Relaxed structures from a DFT study of La on W's site in W (Im-3m)

They can include metastable forms and reference structures, such as a clean host or a free molecule. Learned potentials proposed many of the starting structures, and made any amorphous part.

A periodic cell (LaW215), relaxed in r2SCAN:
216
Lattice="-9.507 9.507 9.507 9.507 -9.507 9.507 9.507 9.507 -9.507" pbc="T T T"
W 7.894 7.894 -7.894
W 6.34 6.34 -6.34
W 9.507 6.328 -6.328
W 6.328 9.507 -6.328
W 4.753 4.753 -4.753
W 7.924 4.752 -4.752
W 11.089 4.752 -4.752
W 4.752 7.924 -4.752
W 4.752 11.089 -4.752
W 7.918 7.918 -4.738
W 3.167 3.167 -3.167
W 6.337 3.17 -3.17
W 9.507 3.169 -3.169
W 12.677 3.17 -3.17
W 3.17 6.337 -3.17
W 6.337 6.337 -3.17
W 9.507 6.336 -3.164
W 3.169 9.507 -3.169
W 6.336 9.507 -3.164
W 3.17 12.677 -3.17
W 1.613 1.613 -1.613
W 4.769 1.589 -1.589
W 7.925 1.585 -1.585
W 11.089 1.585 -1.585
W 14.245 1.589 -1.589
W 1.589 4.769 -1.589
W 4.755 4.755 -1.583
W 7.922 4.753 -1.585
W 11.092 4.753 -1.585
W 1.585 7.925 -1.585
W 4.753 7.922 -1.585
W 7.922 7.922 -1.582
W 1.585 11.089 -1.585
W 4.753 11.092 -1.585
W 1.589 14.245 -1.589
La 0 0 0
W 3.246 0 0
W 6.351 0 0
W 9.507 0 0
W 12.663 0 0
W 15.768 0 0
W 0 3.246 0
W 3.179 3.179 0
W 6.343 3.171 0
W 9.507 3.17 0
W 12.671 3.171 0
W 3.171 6.343 0
W 6.338 6.338 0
W 9.507 6.337 0
W 0 6.351 0
W 0 9.507 0
W 3.17 9.507 0
W 6.337 9.507 0
W 0 12.663 0
W 3.171 12.671 0
W 0 15.768 0
W 1.613 -1.613 1.613
W 4.769 -1.589 1.589
W 7.925 -1.585 1.585
W 11.089 -1.585 1.585
W 14.245 -1.589 1.589
W -1.613 1.613 1.613
W 1.613 1.613 1.613
W 4.769 1.589 1.589
W 7.925 1.585 1.585
W 11.089 1.585 1.585
W 14.245 1.589 1.589
W -1.589 4.769 1.589
W 1.589 4.769 1.589
W 4.755 4.755 1.583
W 7.922 4.753 1.585
W 11.092 4.753 1.585
W -1.585 7.925 1.585
W 1.585 7.925 1.585
W 4.753 7.922 1.585
W 7.922 7.922 1.582
W -1.585 11.089 1.585
W 1.585 11.089 1.585
W 4.753 11.092 1.585
W -1.589 14.245 1.589
W 1.589 14.245 1.589
W 3.167 -3.167 3.167
W 6.337 -3.17 3.17
W 9.507 -3.169 3.169
W 12.677 -3.17 3.17
W 0 0 3.246
W 3.179 0 3.179
W 6.343 0 3.171
W 9.507 0 3.17
W 12.671 0 3.171
W -3.167 3.167 3.167
W 0 3.179 3.179
W 3.167 3.167 3.167
W 6.337 3.17 3.17
W 9.507 3.169 3.169
W 12.677 3.17 3.17
W -3.17 6.337 3.17
W 0 6.343 3.171
W 3.17 6.337 3.17
W 6.337 6.337 3.17
W 9.507 6.336 3.164
W -3.169 9.507 3.169
W 0 9.507 3.17
W 3.169 9.507 3.169
W 6.336 9.507 3.164
W -3.17 12.677 3.17
W 0 12.671 3.171
W 3.17 12.677 3.17
W 7.918 7.918 4.738
W 4.753 -4.753 4.753
W 7.924 -4.752 4.752
W 11.089 -4.752 4.752
W 1.589 -1.589 4.769
W 4.755 -1.583 4.755
W 7.922 -1.585 4.753
W 11.092 -1.585 4.753
W -1.589 1.589 4.769
W 1.589 1.589 4.769
W 4.755 1.583 4.755
W 7.922 1.585 4.753
W 11.092 1.585 4.753
W -4.753 4.753 4.753
W -1.583 4.755 4.755
W 1.583 4.755 4.755
W 4.753 4.753 4.753
W 7.924 4.752 4.752
W 11.089 4.752 4.752
W -4.752 7.924 4.752
W -1.585 7.922 4.753
W 1.585 7.922 4.753
W 4.752 7.924 4.752
W -4.752 11.089 4.752
W -1.585 11.092 4.753
W 1.585 11.092 4.753
W 4.752 11.089 4.752
W 6.34 -6.34 6.34
W 9.507 -6.328 6.328
W 3.17 -3.17 6.337
W 6.337 -3.17 6.337
W 9.507 -3.164 6.336
W 3.171 0 6.343
W 6.338 0 6.338
W 9.507 0 6.337
W -3.17 3.17 6.337
W 0 3.171 6.343
W 3.17 3.17 6.337
W 6.337 3.17 6.337
W 9.507 3.164 6.336
W -6.34 6.34 6.34
W -3.17 6.337 6.337
W 0 6.338 6.338
W 3.17 6.337 6.337
W 6.34 6.34 6.34
W 9.507 6.328 6.328
W -6.328 9.507 6.328
W -3.164 9.507 6.336
W 0 9.507 6.337
W 3.164 9.507 6.336
W 6.328 9.507 6.328
W 0 0 6.351
W 7.894 -7.894 7.894
W 4.752 -4.752 7.924
W 7.918 -4.738 7.918
W 1.585 -1.585 7.925
W 4.753 -1.585 7.922
W 7.922 -1.582 7.922
W -1.585 1.585 7.925
W 1.585 1.585 7.925
W 4.753 1.585 7.922
W 7.922 1.582 7.922
W 7.918 4.738 7.918
W -4.752 4.752 7.924
W -1.585 4.753 7.922
W 1.585 4.753 7.922
W 4.752 4.752 7.924
W -7.894 7.894 7.894
W -4.738 7.918 7.918
W -1.582 7.922 7.922
W 1.582 7.922 7.922
W 4.738 7.918 7.918
W 7.894 7.894 7.894
W 6.328 -6.328 9.507
W 3.169 -3.169 9.507
W 6.336 -3.164 9.507
W 0 0 9.507
W 3.17 0 9.507
W 6.337 0 9.507
W -3.169 3.169 9.507
W 0 3.17 9.507
W 3.169 3.169 9.507
W 6.336 3.164 9.507
W -6.328 6.328 9.507
W -3.164 6.336 9.507
W 0 6.337 9.507
W 3.164 6.336 9.507
W 6.328 6.328 9.507
W 4.752 -4.752 11.089
W 1.585 -1.585 11.089
W 4.753 -1.585 11.092
W -1.585 1.585 11.089
W 1.585 1.585 11.089
W 4.753 1.585 11.092
W -4.752 4.752 11.089
W -1.585 4.753 11.092
W 1.585 4.753 11.092
W 4.752 4.752 11.089
W 3.17 -3.17 12.677
W 0 0 12.663
W 3.171 0 12.671
W -3.17 3.17 12.677
W 0 3.171 12.671
W 3.17 3.17 12.677
W 1.589 -1.589 14.245
W -1.589 1.589 14.245
W 1.589 1.589 14.245
W 0 0 15.768
